Relaxed surfaces of Y3RuNi2Al3 (P-62m)

Miller indices refer to the conventional cell with roughly a = 7.0 Å, c = 3.9 Å. A slab's termination, or an adsorbate's site, needn't be the most stable one. Unless it was free, the lattice is the bulk crystal's, which may come from another functional.

A (11-20) slab (9 Al, 6 Ni, 3 Ru and 9 Y atoms), relaxed in r2SCAN with the first 9 atoms held:
27
Lattice="3.9161 0 0 0 12.1494 0 0 0 24.8106" pbc="T T F"
Al 1.958 1.441 11.157
Al 1.958 10.708 11.157
Ru 0 0 11.989
Ni 1.958 4.05 11.989
Ni 1.958 8.1 11.989
Y 0 6.075 12.531
Y 0 2.569 13.472
Y 0 9.581 13.472
Al 1.958 0 13.653
Al 1.958 4.629 7.851
Al 1.958 7.521 7.851
Ru 0 6.075 8.559
Ni 1.958 2.177 8.707
Ni 1.958 9.973 8.707
Y 0 0 9.02
Y 0 3.502 10.004
Y 0 8.648 10.004
Al 1.958 6.075 10.248
Al 1.958 4.614 14.63
Al 1.958 7.535 14.63
Ni 1.958 2.091 15.481
Ru 0 6.075 15.544
Ni 1.958 10.059 15.481
Y 0 0 15.973
Y 0 3.522 16.877
Y 0 8.627 16.877
Al 1.958 6.075 17.018

A (11-21) slab (12 Al, 8 Ni, 4 Ru and 12 Y atoms), relaxed in r2SCAN with the first 18 atoms held:
36
Lattice="8.0336 0 0 -1.1533 7.9504 0 0 0 24.5109" pbc="T T F"
Al 3.29 3.802 10.263
Ru 4.971 5.744 10.329
Y 1.295 1.496 10.733
Al 6.353 0.26 11.016
Al -0.655 6.324 11.016
Y 6.266 3.316 11.434
Y 2.382 6.677 11.434
Ni 4.017 1.547 11.636
Ni 0.954 4.197 11.636
Ru 0 0 12.942
Al 5.199 6.008 12.875
Y 3.204 3.702 13.345
Al 2.407 0.58 13.628
Al 0.228 2.466 13.628
Y 5.444 0.933 14.047
Y 0.141 5.521 14.047
Ni 5.926 3.753 14.248
Ni 2.863 6.403 14.248
Al 1.316 1.521 7.778
Ru 2.931 3.387 7.866
Y 6.256 7.229 8.286
Al 5.367 3.98 8.453
Al 3.168 5.882 8.453
Y 4.309 1.161 8.847
Y 0.531 4.431 8.847
Ni 7.055 1.977 8.936
Ni 0.944 7.265 8.936
Ru 1.931 2.232 15.49
Al 0.203 0.234 15.572
Y 5.106 5.9 15.893
Al 4.31 2.79 16.237
Al 2.142 4.666 16.237
Ni 5.871 0.801 16.591
Y 7.438 3.072 16.588
Ni -0.05 5.925 16.591
Y 1.972 7.802 16.588

A (10-10) slab (9 Al, 6 Ni, 3 Ru and 9 Y atoms), relaxed in r2SCAN:
27
Lattice="3.9161 0 0 0 7.0145 0 0 0 32.5865" pbc="T T F"
Y 0 5.502 7.83
Ni 1.958 3.546 8.436
Al 1.958 0.999 8.847
Ru 0 6.925 10.1
Y 0 2.966 10.246
Al 1.958 5.302 10.253
Al 1.958 0.791 11.645
Ni 1.958 3.459 12.225
Y 0 5.514 12.774
Y 0 2.021 13.751
Ni 1.958 0.021 14.219
Al 1.958 4.354 14.855
Al 1.958 1.849 16.293
Ru 0 3.542 16.293
Y 0 6.501 16.293
Al 1.958 4.354 17.732
Ni 1.958 0.021 18.368
Y 0 2.021 18.836
Y 0 5.514 19.812
Ni 1.958 3.459 20.362
Al 1.958 0.791 20.941
Y 0 2.966 22.34
Al 1.958 5.302 22.334
Ru 0 6.925 22.487
Al 1.958 0.999 23.739
Ni 1.958 3.546 24.15
Y 0 5.502 24.756

A (20-21) slab (30 Al, 20 Ni, 10 Ru and 30 Y atoms), relaxed in r2SCAN with the first 28 atoms held:
90
Lattice="10.5141 0 0 -4.6797 13.2254 0 0 0 27.3004" pbc="T T F"
Y 7.813 1.192 11.621
Y 5.473 7.804 11.621
Ni -0.881 3.409 11.65
Ni -3.221 10.021 11.65
Al 2.591 6.592 12.45
Al 0.251 13.205 12.45
Y -0.412 5.722 13.28
Ni 7.293 6.301 13.25
Y -2.752 12.335 13.28
Ni 4.953 12.914 13.25
Al 3.266 2.038 13.589
Al 0.926 8.651 13.589
Ru 5.834 2.064 13.65
Al 7.848 3.66 13.711
Y 4.845 4.86 13.65
Ru 3.495 8.677 13.65
Al 5.508 10.272 13.711
Y 2.505 11.473 13.65
Y 0.216 2.224 14.021
Y -2.124 8.837 14.021
Ni 2.036 4.441 14.05
Ni -0.304 11.053 14.05
Al 7.848 1.012 14.85
Al 5.508 7.625 14.85
Y 4.845 0.141 15.68
Ni 2.036 0.72 15.65
Y 2.505 6.754 15.68
Ni -0.304 7.333 15.65
Al 7.166 4.594 7.943
Y 4.28 3.62 8.577
Y 2.1 10.268 8.59
Ni -0.86 10.698 8.709
Al 7.855 0.05 8.843
Y 9.529 2.668 8.816
Ni 1.479 4 8.752
Al 5.612 6.593 8.794
Y 7.151 9.328 8.849
Al -0.431 8.305 8.92
Al 1.844 1.541 8.991
Ru -2.303 6.589 9.041
Ru 5.654 13.194 9.008
Ni 6.71 2.409 9.137
Y 4.854 0.135 9.291
Y 2.508 6.712 9.259
Ni 4.33 8.729 9.366
Al -0.29 5.414 9.984
Al -2.681 12.133 9.975
Ni 2.019 11.871 10.748
Ni 4.38 5.267 10.761
Y 4.837 11.293 10.833
Y 7.229 4.702 10.95
Ru 0.506 7.545 11.122
Al 0.321 0.958 11.204
Ru 2.966 1.005 11.205
Al 4.976 2.629 11.303
Y 1.97 3.809 11.308
Al -2.046 7.643 11.255
Al 2.566 9.173 11.317
Y -0.395 10.432 11.27
Al 6.237 3.033 15.973
Al 0.29 4.722 16.046
Y 7.774 5.877 16.018
Al 3.829 9.653 16
Y 5.38 12.46 16.004
Ru 6.432 9.658 16.067
Al -2.053 11.306 16.092
Ru 8.836 3.06 16.21
Y 3.136 3.227 16.355
Ni 4.978 5.471 16.515
Y 0.778 9.88 16.478
Ni 2.611 12.079 16.578
Al 0.306 1.903 17.313
Al -2.05 8.635 17.325
Ni 2.807 8.194 17.943
Y 7.811 1.161 18.039
Y 5.484 7.771 18.012
Ni 4.941 1.756 18.174
Ru 1.196 4.068 18.252
Al -3.663 10.771 18.306
Ru -1.086 10.838 18.293
Al -1.314 4.265 18.377
Y 2.538 0.205 18.487
Al 3.18 5.717 18.498
Y 0.281 6.899 18.454
Al 0.818 12.432 18.467
Ni 8.028 6.425 18.577
Ni 5.571 12.86 18.561
Y 6.062 4.259 18.696
Y 3.584 10.776 18.737
Al 3.234 3.165 19.37

A (0001) slab (9 Al, 6 Ni, 3 Ru and 9 Y atoms), relaxed in r2SCAN with the first 9 atoms held:
27
Lattice="7.0145 0 0 -3.5072 6.0747 0 0 0 25.0903" pbc="T T F"
Al 1.664 0 11.566
Al -0.832 1.441 11.566
Ni 3.507 2.025 11.566
Ni 0 4.05 11.566
Al 2.675 4.634 11.566
Ru 0 0 13.524
Y 4.049 0 13.524
Y 1.483 2.569 13.524
Y -2.024 3.506 13.524
Al 1.915 0 7.74
Al -0.957 1.658 7.74
Al 2.55 4.417 7.74
Ni 3.507 2.025 7.774
Ni 0 4.05 7.774
Ru 0 0 9.292
Y 4.139 0 9.677
Y 1.438 2.49 9.677
Y -2.069 3.584 9.677
Al 1.777 0 15.41
Al -0.889 1.539 15.41
Al 2.619 4.535 15.41
Ni 3.507 2.025 15.568
Ni 0 4.05 15.568
Ru 0 0 17.113
Y 4.258 0 17.273
Y 1.378 2.388 17.273
Y -2.129 3.687 17.273

A (21-30) slab (15 Al, 10 Ni, 5 Ru and 15 Y atoms), relaxed in r2SCAN with the first 18 atoms held:
45
Lattice="3.9161 0 0 0 18.5586 0 0 0 27.5151" pbc="T T F"
Ni 1.958 2.651 11.801
Y 0 9.431 12.006
Al 1.958 14.514 12.242
Ni 1.958 17.233 12.566
Y 0 0.765 12.715
Al 1.958 6.943 12.669
Al 1.958 11.684 12.787
Y 0 4.386 12.977
Ru 0 13.256 13.331
Ni 1.958 9.279 14.097
Y 0 16.059 14.302
Al 1.958 2.584 14.538
Ni 1.958 5.302 14.862
Y 0 7.393 15.011
Al 1.958 13.571 14.966
Al 1.958 18.312 15.083
Y 0 11.014 15.273
Ru 0 1.326 15.627
Al 1.958 1.289 7.839
Ni 1.958 3.883 8.221
Y 0 5.948 8.283
Al 1.958 16.994 8.389
Ru 0 18.545 8.807
Ni 1.958 14.761 9.703
Y 0 2.755 9.754
Al 1.958 7.97 10.06
Y 0 12.697 10.414
Al 1.958 0.303 10.473
Al 1.958 4.98 10.518
Ni 1.958 10.522 10.507
Y 0 16.314 10.724
Ru 0 6.574 10.931
Ni 1.958 16.002 16.366
Y 0 4.163 16.551
Al 1.958 9.208 16.809
Al 1.958 1.842 17.237
Ni 1.958 11.868 17.155
Y 0 14.032 17.238
Al 1.958 6.371 17.322
Y 0 17.755 17.456
Ru 0 7.972 18.02
Ni 1.958 4.088 18.448
Y 0 10.691 18.776
Al 1.958 8.07 19.494
Y 0 5.6 19.718

A (10-11) slab (12 Al, 8 Ni, 4 Ru and 12 Y atoms), relaxed in r2SCAN with the first 14 atoms held:
36
Lattice="7.0145 0 0 3.5072 7.2276 0 0 0 28.2118" pbc="T T F"
Al 9.69 7.077 11.722
Ni 7.014 6.587 12.039
Y 4.049 2.122 12.587
Ru 7.014 2.122 12.587
Ni 3.507 4.885 13.136
Al 6.182 4.394 13.452
Y 4.99 7.191 13.979
Al 1.664 3.183 14.233
Y 8.497 6.403 14.487
Al 6.182 1.972 15.014
Ni 3.507 1.481 15.33
Y 4.049 4.244 15.879
Ru 7.014 4.244 15.879
Ni 3.507 7.007 16.427
Al 5.2 5.781 7.915
Y 1.214 2.192 8.06
Al 2.581 4.956 8.552
Ni 7.086 4.514 8.816
Y 4.105 0.07 9.305
Ru 3.647 7.139 9.255
Ni 3.426 2.774 9.77
Al 6.1 2.3 10.117
Y 4.997 5.09 10.811
Al 1.683 1.059 10.932
Y 8.459 4.24 11.256
Al 6.148 6.532 16.655
Y 1.466 2.098 17.205
Al 8.758 5.264 17.509
Y 5.003 1.167 17.78
Al 6.065 3.932 18.35
Ni 3.438 3.544 18.666
Ru 6.938 6.305 18.945
Y 4.201 6.232 19.123
Ni 7.252 1.928 19.527
Al 2.668 1.333 19.876
Y 8.318 4.161 20.306

A (21-31) slab (18 Al, 12 Ni, 6 Ru and 18 Y atoms), relaxed in r2SCAN with the first 22 atoms held:
54
Lattice="8.0336 0 0 0.7557 10.4869 0 0 0 26.8785" pbc="T T F"
Y 3.204 0.71 11.306
Ni 5.926 1.614 11.281
Ru 3.818 5.574 11.611
Al 4.046 8.133 11.662
Ni 1.71 9.535 11.942
Al 2.137 3.677 12.031
Al 6.225 6.307 12.132
Y 1.228 6.753 12.449
Y 0.141 1.561 13.06
Y 5.113 3.497 13.286
Ni 7.835 4.402 13.262
Al 5.199 0.434 13.643
Ru 5.727 8.362 13.592
Ni 2.863 1.835 13.922
Al 4.046 6.464 14.011
Al 8.134 9.094 14.113
Y 3.137 9.54 14.43
Y 2.05 4.348 15.041
Ni 1.71 7.189 15.243
Y 7.022 6.285 15.267
Ru 6.88 0.662 15.573
Al 7.108 3.221 15.623
Ru 7.962 0.013 7.909
Al 8.166 2.567 7.92
Al 7.105 8.636 8.2
Al 2.369 0.503 8.288
Ni 6.043 3.799 8.28
Y 5.475 1.183 8.523
Y 5.177 6.467 9.195
Ni 4.773 9.286 9.219
Y 2.01 8.415 9.368
Ru 1.954 2.614 9.571
Al 2.013 5.184 9.748
Ni 7.862 6.723 9.88
Al 4.286 3.536 10.074
Al 0.178 0.843 10.161
Y 7.335 3.954 10.523
Y 7.01 9.233 11.127
Al 1.258 1.385 16.028
Ni 4.798 4.655 16.026
Al 5.971 9.229 15.964
Y 4.264 1.818 16.358
Y 4.002 7.148 17.005
Y 0.903 9.096 17.24
Ni 3.62 10.058 17.185
Ru 0.76 3.396 17.496
Al 1.006 5.955 17.638
Ni 6.832 7.39 17.71
Al 6.981 1.604 17.996
Al 3.161 4.187 18.049
Y 6.268 4.582 18.394
Y 5.809 9.858 18.82
Ni 4.69 2.246 18.888
Y 1.951 1.491 19.034

A (30-31) slab (18 Al, 12 Ni, 6 Ru and 18 Y atoms), relaxed in r2SCAN with the first 21 atoms held:
54
Lattice="7.0145 0 0 3.5072 13.226 0 0 0 26.0921" pbc="T T F"
Al 1.664 1.739 11.247
Ni 3.507 6.148 11.247
Ni 7.014 10.557 11.247
Y 8.497 8.137 11.664
Al 6.182 5.88 11.766
Y 4.049 3.479 12.147
Ru 7.014 3.479 12.147
Al 6.182 1.077 12.527
Y 4.99 12.046 12.63
Ni 3.507 0.809 13.046
Al 1.664 5.218 13.046
Ni 3.507 9.627 13.046
Y 8.497 11.616 13.462
Al 6.182 9.358 13.565
Y 4.049 6.957 13.945
Ru 7.014 6.957 13.945
Al 6.182 4.556 14.326
Y 1.483 2.299 14.428
Ni 3.507 4.288 14.845
Al 8.679 8.697 14.845
Ni 3.507 13.105 14.845
Ni 7.101 12.258 7.962
Y 1.555 1.126 8.254
Al 9.554 12.02 8.312
Y 7.636 9.657 8.554
Ru 3.404 9.658 8.768
Al 2.649 7.306 8.974
Y 5.048 5.153 9.115
Al 5.223 11.41 9.317
Ni 3.546 2.637 9.637
Ni 7.184 6.953 9.597
Y 1.514 4.611 9.927
Al 6.114 2.316 10.001
Ru 3.61 13.176 10.247
Y 7.542 13.205 10.368
Y 4.983 8.573 10.791
Al 9.676 10.781 10.791
Y 4.985 1.834 15.196
Al 6.17 12.887 15.293
Y 4.06 10.463 15.718
Ru 7.125 10.537 15.885
Al 6.137 8.158 16.08
Y 8.493 5.766 16.176
Ni 3.506 7.824 16.427
Al 8.815 12.234 16.717
Ni 7.002 3.347 16.764
Y 5.01 5.359 16.951
Al 2.631 3.08 17.149
Ru 3.565 0.667 17.371
Y 0.604 0.758 17.569
Y 8.589 9.295 17.838
Al 6.035 11.601 17.836
Al 5.063 2.507 18.125
Ni 3.606 11.362 18.15
